Relaxed surfaces of HfTiO4 (P21212)

Miller indices refer to the conventional cell with roughly a = 4.8 Å, b = 5.1 Å, c = 5.7 Å. A slab's termination, or an adsorbate's site, needn't be the most stable one. Unless it was free, the lattice is the bulk crystal's, which may come from another functional.

A (012) slab with H added as an adsorbate (HHf12O48Ti12, net moment 1 μB), relaxed in r2SCAN with the first 24 atoms held:
73
Lattice="9.4136 0 0 0 11.6226 0 0 0 21.8171" pbc="T T F"
O 2.913 1.249 6.201
O 7.623 1.25 6.203
O 3.394 4.022 6.294
O 8.1 4.025 6.295
O 4.431 6.673 6.306
O 9.139 6.675 6.31
O 3.347 9.798 6.305
O 8.064 9.803 6.304
Ti 2.365 2.698 7.085
Ti 7.074 2.699 7.087
Hf 4.622 8.521 7.103
Hf 9.333 8.523 7.1
Ti 4.38 5.169 7.252
Ti 9.086 5.17 7.254
Hf 2.482 11.241 7.329
Hf 7.189 11.241 7.329
O 1.152 4.149 7.849
O 5.859 4.149 7.85
O 1.613 7.49 7.908
O 6.311 7.492 7.916
O 0.97 10.095 7.866
O 5.674 10.095 7.853
O 1.157 1.332 7.974
O 5.864 1.331 7.972
O 3.317 2.778 8.731
O 8.016 2.766 8.73
O 3.446 5.658 8.819
O 8.144 5.654 8.818
O 3.852 8.523 8.936
O 8.537 8.542 8.916
O 3.576 11.391 8.974
O 8.281 11.389 8.993
Ti 2.43 7.32 9.392
Ti 7.131 7.317 9.414
Hf 4.648 1.391 9.465
Hf 9.352 1.401 9.509
Hf 2.31 4.254 9.816
Hf 6.985 4.255 9.798
Ti 0.057 9.96 9.908
Ti 4.734 9.976 9.954
O 1.266 5.89 10.368
O 5.915 5.884 10.362
O 1.463 8.716 10.376
O 5.774 0.014 10.542
O 6.144 8.753 10.467
O 1.088 11.608 10.537
O 0.967 2.898 10.593
O 5.635 2.875 10.596
O 8.171 4.297 11.381
O 3.549 4.353 11.413
O 8.043 7.175 11.411
O 3.761 9.958 11.392
O 3.511 1.503 11.512
O 8.219 1.492 11.484
O 3.362 7.263 11.529
O 8.695 9.776 11.453
Hf 0.104 6.003 11.978
Hf 4.83 6.1 12
Ti 2.019 0.377 12.101
Ti 6.722 0.516 12.076
Ti 4.615 2.848 12.155
Ti 0.029 2.929 12.224
Hf 2.168 8.764 12.213
Hf 7.029 8.763 12.219
O 1.071 1.601 13
O 0.961 7.431 13.028
O 6.747 10.625 13.005
O 5.79 1.755 13.052
O 0.535 4.374 13.135
O 5.835 7.398 13.071
O 1.93 10.553 13.124
O 5.1 4.446 13.324
H 5.761 4.367 14.014

A (012) slab with H added as an adsorbate (HHf12O48Ti12, net moment 1 μB), relaxed in r2SCAN with the first 24 atoms held:
73
Lattice="9.4136 0 0 0 11.6226 0 0 0 21.8171" pbc="T T F"
O 2.913 1.249 6.201
O 7.623 1.25 6.203
O 3.394 4.022 6.294
O 8.1 4.025 6.295
O 4.431 6.673 6.306
O 9.139 6.675 6.31
O 3.347 9.798 6.305
O 8.064 9.803 6.304
Ti 2.365 2.698 7.085
Ti 7.074 2.699 7.087
Hf 4.622 8.521 7.103
Hf 9.333 8.523 7.1
Ti 4.38 5.169 7.252
Ti 9.086 5.17 7.254
Hf 2.482 11.241 7.329
Hf 7.189 11.241 7.329
O 1.152 4.149 7.849
O 5.859 4.149 7.85
O 1.613 7.49 7.908
O 6.311 7.492 7.916
O 0.97 10.095 7.866
O 5.674 10.095 7.853
O 1.157 1.332 7.974
O 5.864 1.331 7.972
O 3.321 2.77 8.726
O 8.014 2.783 8.734
O 3.435 5.65 8.802
O 8.141 5.659 8.807
O 8.566 8.517 8.916
O 3.911 8.462 8.965
O 3.6 11.368 8.975
O 8.282 11.388 8.991
Ti 2.423 7.305 9.362
Ti 7.153 7.328 9.402
Hf 4.646 1.399 9.499
Hf 9.344 1.398 9.518
Hf 2.303 4.232 9.81
Hf 6.971 4.275 9.803
Ti 0.186 9.987 9.847
Ti 4.777 9.946 9.961
O 1.333 5.916 10.41
O 5.874 5.913 10.359
O 1.57 8.643 10.375
O 1.16 0.051 10.533
O 6.281 8.834 10.499
O 0.951 2.913 10.606
O 5.684 2.863 10.619
O 5.753 11.614 10.554
O 3.574 4.4 11.334
O 8.015 7.093 11.307
O 3.791 9.801 11.333
O 8.186 4.318 11.372
O 8.215 1.487 11.48
O 3.516 1.569 11.519
O 8.959 9.761 11.527
Hf 0.105 6.001 11.98
Ti 2.05 0.482 12.104
Ti 6.737 0.493 12.07
Hf 4.812 5.963 12.05
Ti 4.745 2.924 12.243
Ti 0.012 2.952 12.237
O 3.359 7.248 12.212
Hf 7.348 8.815 12.162
Hf 2.077 8.791 12.29
O 1.037 1.64 13.032
O 0.666 7.576 13.032
O 6.834 10.585 12.985
O 5.775 1.64 13.065
O 0.564 4.4 13.128
O 2.082 10.626 13.113
O 5.241 4.397 13.192
O 6.067 7.395 13.198
H 5.601 7.715 13.978

A (012) slab with H added as an adsorbate (HHf12O48Ti12, net moment 1 μB), relaxed in r2SCAN with the first 24 atoms held:
73
Lattice="9.4136 0 0 0 11.6226 0 0 0 21.8171" pbc="T T F"
O 2.913 1.249 6.201
O 7.623 1.25 6.203
O 3.394 4.022 6.294
O 8.1 4.025 6.295
O 4.431 6.673 6.306
O 9.139 6.675 6.31
O 3.347 9.798 6.305
O 8.064 9.803 6.304
Ti 2.365 2.698 7.085
Ti 7.074 2.699 7.087
Hf 4.622 8.521 7.103
Hf 9.333 8.523 7.1
Ti 4.38 5.169 7.252
Ti 9.086 5.17 7.254
Hf 2.482 11.241 7.329
Hf 7.189 11.241 7.329
O 1.152 4.149 7.849
O 5.859 4.149 7.85
O 1.613 7.49 7.908
O 6.311 7.492 7.916
O 0.97 10.095 7.866
O 5.674 10.095 7.853
O 1.157 1.332 7.974
O 5.864 1.331 7.972
O 3.311 2.783 8.73
O 8.006 2.783 8.743
O 3.46 5.64 8.834
O 8.15 5.645 8.808
O 8.559 8.535 8.911
O 3.904 8.49 8.959
O 3.604 11.39 8.964
O 8.272 11.357 8.993
Ti 2.441 7.324 9.368
Ti 7.146 7.34 9.419
Hf 4.642 1.406 9.502
Hf 9.324 1.364 9.507
Hf 2.21 4.259 9.696
Hf 6.984 4.292 9.838
Ti 0.169 9.952 9.892
Ti 4.791 9.959 9.952
O 1.315 5.933 10.377
O 5.901 5.91 10.415
O 1.569 8.646 10.402
O 1.158 0.031 10.519
O 5.781 0.012 10.536
O 0.92 2.91 10.54
O 6.226 8.805 10.525
O 5.601 2.945 10.612
O 8.104 7.172 11.235
O 3.778 9.868 11.321
O 8.229 1.504 11.439
O 3.564 1.504 11.546
O 3.271 4.261 11.504
O 8.168 4.343 11.455
O 8.917 9.777 11.522
Hf 0.123 6.048 11.963
Ti 2.073 0.436 12.089
Ti 6.775 0.486 12.052
O 3.431 7.232 12.103
Ti 0.059 2.957 12.192
H 2.614 4.391 12.221
Hf 5.067 6.18 12.235
Hf 7.273 8.79 12.221
Ti 4.776 2.886 12.278
Hf 2.163 8.772 12.302
O 1.054 1.63 12.981
O 0.819 4.399 12.962
O 0.761 7.554 13.041
O 6.853 10.615 12.987
O 5.85 1.666 13.072
O 2.079 10.608 13.127
O 5.167 4.412 13.163
O 6.214 7.4 13.192

A (012) slab with H added as an adsorbate (HHf12O48Ti12, net moment 1 μB), relaxed in r2SCAN with the first 24 atoms held:
73
Lattice="9.4136 0 0 0 11.6226 0 0 0 21.8171" pbc="T T F"
O 2.913 1.249 6.201
O 7.623 1.25 6.203
O 3.394 4.022 6.294
O 8.1 4.025 6.295
O 4.431 6.673 6.306
O 9.139 6.675 6.31
O 3.347 9.798 6.305
O 8.064 9.803 6.304
Ti 2.365 2.698 7.085
Ti 7.074 2.699 7.087
Hf 4.622 8.521 7.103
Hf 9.333 8.523 7.1
Ti 4.38 5.169 7.252
Ti 9.086 5.17 7.254
Hf 2.482 11.241 7.329
Hf 7.189 11.241 7.329
O 1.152 4.149 7.849
O 5.859 4.149 7.85
O 1.613 7.49 7.908
O 6.311 7.492 7.916
O 0.97 10.095 7.866
O 5.674 10.095 7.853
O 1.157 1.332 7.974
O 5.864 1.331 7.972
O 3.312 2.777 8.73
O 8.032 2.772 8.725
O 3.444 5.653 8.806
O 8.144 5.66 8.806
O 3.838 8.538 8.914
O 8.604 8.478 8.957
O 3.581 11.392 8.987
O 8.307 11.381 8.972
Ti 2.45 7.314 9.399
Ti 7.128 7.314 9.374
Hf 4.644 1.401 9.517
Hf 9.356 1.406 9.505
Hf 7.005 4.238 9.797
Hf 2.279 4.262 9.803
Ti 0.055 9.96 9.95
Ti 4.863 9.984 9.853
O 1.184 5.897 10.354
O 6.038 5.915 10.404
O 6.247 8.658 10.378
O 5.853 0.036 10.535
O 1.507 8.788 10.526
O 1.062 11.609 10.546
O 0.983 2.863 10.626
O 5.667 2.91 10.603
O 8.279 4.382 11.326
O 3.35 7.125 11.292
O 8.464 9.866 11.319
O 3.488 4.321 11.37
O 3.518 1.489 11.485
O 8.234 1.554 11.52
O 4.173 9.766 11.508
Hf 0.094 5.945 12.012
Hf 4.823 6.005 11.977
O 8.087 7.263 12.039
Ti 2.039 0.486 12.067
Ti 6.764 0.463 12.099
Ti 4.731 2.947 12.237
Hf 2.579 8.803 12.164
Ti 0.041 2.914 12.252
Hf 6.808 8.791 12.276
O 5.764 1.638 13.023
O 5.438 7.553 13.035
O 2.118 10.586 12.994
O 1.083 1.639 13.065
O 5.268 4.399 13.133
O 6.758 10.618 13.12
O 0.51 4.395 13.202
O 1.377 7.306 13.204
H 1.423 7.089 14.14

A (012) slab with H added as an adsorbate (HHf12O48Ti12, net moment 1 μB), relaxed in r2SCAN with the first 24 atoms held:
73
Lattice="9.4136 0 0 0 11.6226 0 0 0 21.8171" pbc="T T F"
O 2.913 1.249 6.201
O 7.623 1.25 6.203
O 3.394 4.022 6.294
O 8.1 4.025 6.295
O 4.431 6.673 6.306
O 9.139 6.675 6.31
O 3.347 9.798 6.305
O 8.064 9.803 6.304
Ti 2.365 2.698 7.085
Ti 7.074 2.699 7.087
Hf 4.622 8.521 7.103
Hf 9.333 8.523 7.1
Ti 4.38 5.169 7.252
Ti 9.086 5.17 7.254
Hf 2.482 11.241 7.329
Hf 7.189 11.241 7.329
O 1.152 4.149 7.849
O 5.859 4.149 7.85
O 1.613 7.49 7.908
O 6.311 7.492 7.916
O 0.97 10.095 7.866
O 5.674 10.095 7.853
O 1.157 1.332 7.974
O 5.864 1.331 7.972
O 3.333 2.78 8.722
O 8.021 2.754 8.733
O 3.448 5.665 8.821
O 8.143 5.667 8.815
O 3.84 8.51 8.934
O 8.529 8.542 8.915
O 3.564 11.412 8.957
O 8.292 11.379 8.995
Ti 2.437 7.324 9.384
Ti 7.096 7.326 9.432
Hf 4.659 1.379 9.473
Hf 9.365 1.401 9.51
Hf 2.332 4.244 9.818
Hf 7.02 4.255 9.807
Ti 0.045 9.947 9.891
Ti 4.69 10.008 9.991
O 1.296 5.888 10.381
O 5.924 5.872 10.37
O 1.436 8.7 10.381
O 6.092 8.71 10.512
O 1.094 11.563 10.516
O 5.814 0.021 10.564
O 0.991 2.884 10.566
O 5.651 2.89 10.595
O 8.215 4.276 11.364
O 3.563 4.362 11.419
O 8.061 7.164 11.401
O 8.654 9.787 11.411
O 3.568 10.198 11.402
O 3.561 1.514 11.461
O 8.277 1.464 11.531
O 3.411 7.331 11.538
Ti 2.144 0.198 12.032
Hf 0.096 5.942 11.967
Hf 4.836 6.096 12.002
Ti 6.758 0.481 12.094
Ti 4.641 2.836 12.137
Ti 0.139 2.836 12.245
Hf 2.131 8.733 12.231
Hf 7.036 8.726 12.234
O 1.262 1.554 12.904
O 5.798 1.733 13.04
O 0.944 7.386 13.027
O 6.741 10.584 13.023
O 0.563 4.323 13.136
O 5.862 7.356 13.1
O 1.786 10.489 13.157
O 5.121 4.433 13.314
H 5.78 4.365 14.01

A (012) slab with H added as an adsorbate (HHf12O48Ti12, net moment 1 μB), relaxed in r2SCAN with the first 24 atoms held:
73
Lattice="9.4136 0 0 0 11.6226 0 0 0 21.8171" pbc="T T F"
O 2.913 1.249 6.201
O 7.623 1.25 6.203
O 3.394 4.022 6.294
O 8.1 4.025 6.295
O 4.431 6.673 6.306
O 9.139 6.675 6.31
O 3.347 9.798 6.305
O 8.064 9.803 6.304
Ti 2.365 2.698 7.085
Ti 7.074 2.699 7.087
Hf 4.622 8.521 7.103
Hf 9.333 8.523 7.1
Ti 4.38 5.169 7.252
Ti 9.086 5.17 7.254
Hf 2.482 11.241 7.329
Hf 7.189 11.241 7.329
O 1.152 4.149 7.849
O 5.859 4.149 7.85
O 1.613 7.49 7.908
O 6.311 7.492 7.916
O 0.97 10.095 7.866
O 5.674 10.095 7.853
O 1.157 1.332 7.974
O 5.864 1.331 7.972
O 3.322 2.763 8.724
O 8.045 2.785 8.713
O 3.434 5.684 8.805
O 8.149 5.655 8.818
O 3.835 8.536 8.929
O 8.566 8.475 8.935
O 3.585 11.359 9.009
O 8.27 11.428 8.959
Ti 2.387 7.327 9.425
Ti 7.155 7.297 9.372
Hf 4.645 1.403 9.496
Hf 9.376 1.406 9.499
Hf 7.039 4.226 9.832
Hf 2.323 4.256 9.814
Ti 4.772 9.943 9.894
Ti 9.381 10.022 9.983
O 1.231 5.893 10.348
O 5.999 5.886 10.381
O 6.18 8.698 10.351
O 1.422 8.74 10.49
O 5.834 11.566 10.472
O 1.085 0.011 10.579
O 5.71 2.841 10.57
O 0.996 2.89 10.606
O 3.558 4.264 11.34
O 8.235 1.548 11.393
O 8.242 4.359 11.398
O 3.363 7.141 11.383
O 8.183 10.268 11.441
O 3.562 1.46 11.528
O 4.067 9.755 11.459
O 8.109 7.308 11.589
Ti 6.996 0.284 11.871
Hf 4.806 5.911 11.97
Hf 0.192 6.064 12.033
Ti 2.036 0.476 12.098
Ti 4.867 2.79 12.248
Ti 0.068 2.989 12.228
Hf 2.364 8.719 12.219
Hf 6.85 8.687 12.202
O 5.955 1.433 12.881
O 0.999 1.611 13.042
O 5.613 7.415 13.019
O 2.109 10.569 13.015
O 5.32 4.28 13.118
O 0.657 4.417 13.113
O 1.151 7.423 13.085
O 6.595 10.489 13.301
H 5.885 10.74 13.899
